Relaxed structures from a DFT study of N on Ge's site next to Sb on Ge's site in Ge (Fd-3m); at the measured lattice

They can include metastable forms, forms that only their symmetry keeps from distorting, and reference structures, such as a clean host or a free molecule. Many lattices were held, and may come from another functional. Learned potentials proposed many of the starting structures, and made any amorphous part.

A supercell with the defect (62 Ge, 1 N and 1 Sb atoms), relaxed in r2SCAN:
64
Lattice="-11.3141 0.0001 0 -0.0001 11.3155 0 0 0 -11.3156" pbc="T T T"
Ge -10.695 0.36 -10.696
Ge -1.778 9.309 -10.724
Ge -4.931 0.714 -10.619
Ge -7.814 3.479 -10.616
Ge -2.138 3.519 -10.627
Ge -10.58 6.323 -10.57
Ge -4.877 6.415 -10.631
Ge -7.735 9.162 -10.576
Ge -0.725 2.003 -9.299
Ge -3.397 10.64 -9.296
Ge -6.37 2.097 -9.2
Ge -9.171 4.909 -9.17
Ge -3.518 4.956 -9.206
Ge -6.312 7.764 -9.178
Ge -0.666 7.761 -9.177
Ge -9.173 10.549 -9.172
Ge -7.802 0.705 -7.785
Ge -2.106 0.706 -7.76
Ge -10.63 3.474 -7.829
Ge -4.963 3.546 -7.811
Ge -7.757 6.354 -7.768
Ge -2.117 6.373 -7.787
Ge -4.877 9.216 -7.829
Ge -10.581 9.155 -7.739
Ge -9.22 2.103 -6.37
Ge -3.549 2.138 -6.397
Ge -6.357 4.943 -6.358
Ge -0.698 4.968 -6.383
Ge -3.518 7.793 -6.37
Ge -6.377 10.604 -6.396
Ge -0.69 10.597 -6.35
Ge -9.172 7.756 -6.323
Ge -5.017 0.759 -5.004
Ge -7.829 3.557 -4.971
Ge -2.155 3.578 -4.993
Ge -4.963 6.395 -4.961
Ge -10.621 0.706 -4.921
Ge -10.63 6.414 -4.889
Ge -7.813 9.201 -4.894
Ge -2.138 9.214 -4.934
Ge -6.419 2.144 -3.559
Ge -0.738 2.181 -3.597
Ge -3.549 4.982 -3.551
Ge -3.635 10.637 -3.631
Ge -9.219 4.955 -3.517
Ge -6.37 7.785 -3.512
Ge -0.726 7.884 -3.417
Ge -9.275 10.603 -3.423
Ge -5.019 3.591 -2.173
Ge -7.772 0.7 -2.114
Ge -10.621 3.505 -2.121
Ge -2.106 6.345 -2.12
Ge -7.802 6.37 -2.12
Ge -4.931 9.204 -2.13
Sb -2.048 0.568 -1.98
Ge -10.694 9.28 -1.777
Ge -9.276 2.009 -0.701
Ge -3.636 2.219 -0.735
Ge -0.69 4.935 -0.696
Ge -6.377 4.982 -0.702
Ge -3.397 7.882 -0.739
Ge -6.348 10.598 -0.698
Ge -9.173 7.757 -0.647
N -0.208 10.153 -0.254

A supercell with the defect (62 Ge, 1 N and 1 Sb atoms), relaxed in HSE06:
64
Lattice="-11.3141 0.0001 0 -0.0001 11.3155 0 0 0 -11.3156" pbc="T T T"
Ge -10.696 0.352 -10.701
Ge -1.77 9.319 -10.734
Ge -4.934 0.712 -10.62
Ge -7.814 3.475 -10.615
Ge -2.134 3.517 -10.626
Ge -10.586 6.321 -10.572
Ge -4.873 6.415 -10.627
Ge -7.733 9.162 -10.577
Ge -0.721 1.996 -9.302
Ge -3.397 10.636 -9.301
Ge -6.367 2.097 -9.198
Ge -9.174 4.908 -9.175
Ge -3.516 4.953 -9.203
Ge -6.31 7.765 -9.18
Ge -0.669 7.766 -9.181
Ge -9.173 10.545 -9.172
Ge -7.799 0.701 -7.785
Ge -2.112 0.706 -7.765
Ge -10.628 3.469 -7.83
Ge -4.964 3.545 -7.806
Ge -7.765 6.358 -7.772
Ge -2.115 6.372 -7.787
Ge -4.874 9.212 -7.829
Ge -10.586 9.156 -7.737
Ge -9.215 2.102 -6.369
Ge -3.547 2.138 -6.395
Ge -6.362 4.947 -6.362
Ge -0.694 4.967 -6.382
Ge -3.516 7.789 -6.366
Ge -6.374 10.6 -6.395
Ge -0.696 10.6 -6.354
Ge -9.175 7.761 -6.323
Ge -5.016 0.758 -5.005
Ge -7.826 3.554 -4.969
Ge -2.151 3.577 -4.992
Ge -4.963 6.39 -4.96
Ge -10.622 0.704 -4.922
Ge -10.627 6.416 -4.883
Ge -7.813 9.2 -4.889
Ge -2.134 9.212 -4.931
Ge -6.416 2.144 -3.558
Ge -0.737 2.18 -3.595
Ge -3.547 4.98 -3.552
Ge -3.633 10.637 -3.63
Ge -9.215 4.954 -3.516
Ge -6.367 7.783 -3.512
Ge -0.721 7.888 -3.411
Ge -9.278 10.603 -3.422
Ge -5.017 3.591 -2.172
Ge -7.775 0.702 -2.117
Ge -10.622 3.507 -2.12
Ge -7.8 6.37 -2.116
Ge -2.112 6.35 -2.121
Ge -4.933 9.205 -2.127
Sb -2.053 0.571 -1.984
Ge -10.696 9.286 -1.767
Ge -9.278 2.007 -0.702
Ge -3.635 2.216 -0.736
Ge -0.696 4.939 -0.7
Ge -6.375 4.981 -0.699
Ge -3.396 7.887 -0.735
Ge -6.354 10.602 -0.702
Ge -9.174 7.758 -0.644
N -0.218 10.167 -0.265

A supercell with the defect (62 Ge, 1 N and 1 Sb atoms), relaxed in PBEsol:
64
Lattice="-11.3141 0.0001 0 -0.0001 11.3155 0 0 0 -11.3156" pbc="T T T"
Ge -10.692 0.365 -10.698
Ge -1.778 9.33 -10.745
Ge -4.935 0.716 -10.616
Ge -7.807 3.48 -10.611
Ge -2.139 3.522 -10.627
Ge -10.586 6.323 -10.569
Ge -4.868 6.421 -10.63
Ge -7.732 9.165 -10.58
Ge -0.721 2.002 -9.306
Ge -3.39 10.645 -9.304
Ge -6.37 2.095 -9.191
Ge -9.172 4.91 -9.172
Ge -3.519 4.955 -9.202
Ge -6.309 7.768 -9.182
Ge -0.674 7.77 -9.186
Ge -9.175 10.544 -9.174
Ge -7.806 0.701 -7.78
Ge -2.104 0.708 -7.761
Ge -10.629 3.47 -7.833
Ge -4.962 3.543 -7.805
Ge -7.758 6.358 -7.772
Ge -2.116 6.368 -7.781
Ge -4.868 9.216 -7.836
Ge -10.587 9.153 -7.739
Ge -9.224 2.101 -6.369
Ge -3.543 2.136 -6.392
Ge -6.359 4.943 -6.358
Ge -0.688 4.961 -6.376
Ge -3.52 7.789 -6.368
Ge -6.367 10.6 -6.4
Ge -0.69 10.599 -6.352
Ge -9.172 7.758 -6.325
Ge -5.023 0.765 -5.004
Ge -7.838 3.559 -4.973
Ge -2.146 3.563 -4.978
Ge -4.961 6.388 -4.958
Ge -10.62 0.7 -4.916
Ge -10.628 6.418 -4.884
Ge -7.806 9.196 -4.894
Ge -2.139 9.213 -4.937
Ge -6.43 2.146 -3.56
Ge -0.742 2.152 -3.568
Ge -3.637 10.638 -3.635
Ge -9.223 4.955 -3.515
Ge -3.542 4.978 -3.549
Ge -6.369 7.775 -3.511
Ge -0.721 7.891 -3.417
Ge -9.268 10.594 -3.427
Ge -5.025 3.591 -2.18
Ge -7.775 0.699 -2.113
Ge -10.62 3.499 -2.116
Ge -2.104 6.347 -2.121
Ge -7.806 6.366 -2.115
Ge -4.935 9.2 -2.132
Sb -2.057 0.523 -1.933
Ge -10.69 9.28 -1.782
Ge -9.27 2.013 -0.692
Ge -3.639 2.223 -0.735
Ge -0.69 4.936 -0.698
Ge -6.368 4.987 -0.699
Ge -3.391 7.89 -0.743
Ge -6.347 10.602 -0.702
Ge -9.174 7.76 -0.643
N -0.248 10.221 -0.322

A supercell with the defect (62 Ge, 1 N and 1 Sb atoms), relaxed in RPBE:
64
Lattice="-11.3141 0.0001 0 -0.0001 11.3155 0 0 0 -11.3156" pbc="T T T"
Ge -10.684 0.376 -10.694
Ge -1.785 9.327 -10.742
Ge -4.934 0.72 -10.618
Ge -7.806 3.48 -10.613
Ge -2.141 3.522 -10.631
Ge -10.587 6.324 -10.569
Ge -4.865 6.424 -10.633
Ge -7.73 9.167 -10.582
Ge -0.721 2.004 -9.309
Ge -3.393 10.644 -9.305
Ge -6.371 2.094 -9.191
Ge -9.171 4.911 -9.171
Ge -3.519 4.955 -9.204
Ge -6.308 7.768 -9.182
Ge -0.679 7.767 -9.183
Ge -9.171 10.546 -9.17
Ge -7.803 0.701 -7.775
Ge -2.104 0.708 -7.762
Ge -10.632 3.469 -7.836
Ge -4.962 3.545 -7.807
Ge -7.757 6.359 -7.774
Ge -2.116 6.364 -7.778
Ge -4.866 9.219 -7.838
Ge -10.588 9.153 -7.74
Ge -9.228 2.1 -6.368
Ge -3.543 2.138 -6.395
Ge -6.36 4.943 -6.359
Ge -0.687 4.958 -6.372
Ge -3.52 7.79 -6.368
Ge -6.366 10.596 -6.398
Ge -0.69 10.599 -6.353
Ge -9.172 7.757 -6.325
Ge -5.023 0.769 -5.007
Ge -7.843 3.562 -4.976
Ge -2.146 3.559 -4.973
Ge -4.962 6.39 -4.96
Ge -10.624 0.701 -4.912
Ge -10.632 6.421 -4.883
Ge -7.806 9.198 -4.895
Ge -2.14 9.217 -4.936
Ge -6.433 2.15 -3.564
Ge -0.755 2.139 -3.555
Ge -3.542 4.98 -3.551
Ge -3.635 10.648 -3.632
Ge -9.228 4.954 -3.514
Ge -6.37 7.775 -3.51
Ge -0.722 7.894 -3.419
Ge -9.268 10.595 -3.43
Ge -5.025 3.594 -2.184
Ge -7.774 0.7 -2.114
Ge -10.624 3.496 -2.117
Ge -2.103 6.348 -2.122
Ge -7.803 6.361 -2.115
Ge -4.934 9.203 -2.136
Sb -2.049 0.502 -1.912
Ge -10.683 9.277 -1.793
Ge -9.269 2.015 -0.693
Ge -3.637 2.22 -0.745
Ge -0.69 4.937 -0.698
Ge -6.366 4.985 -0.694
Ge -3.393 7.891 -0.743
Ge -6.346 10.603 -0.703
Ge -9.171 7.756 -0.644
N -0.237 10.214 -0.315
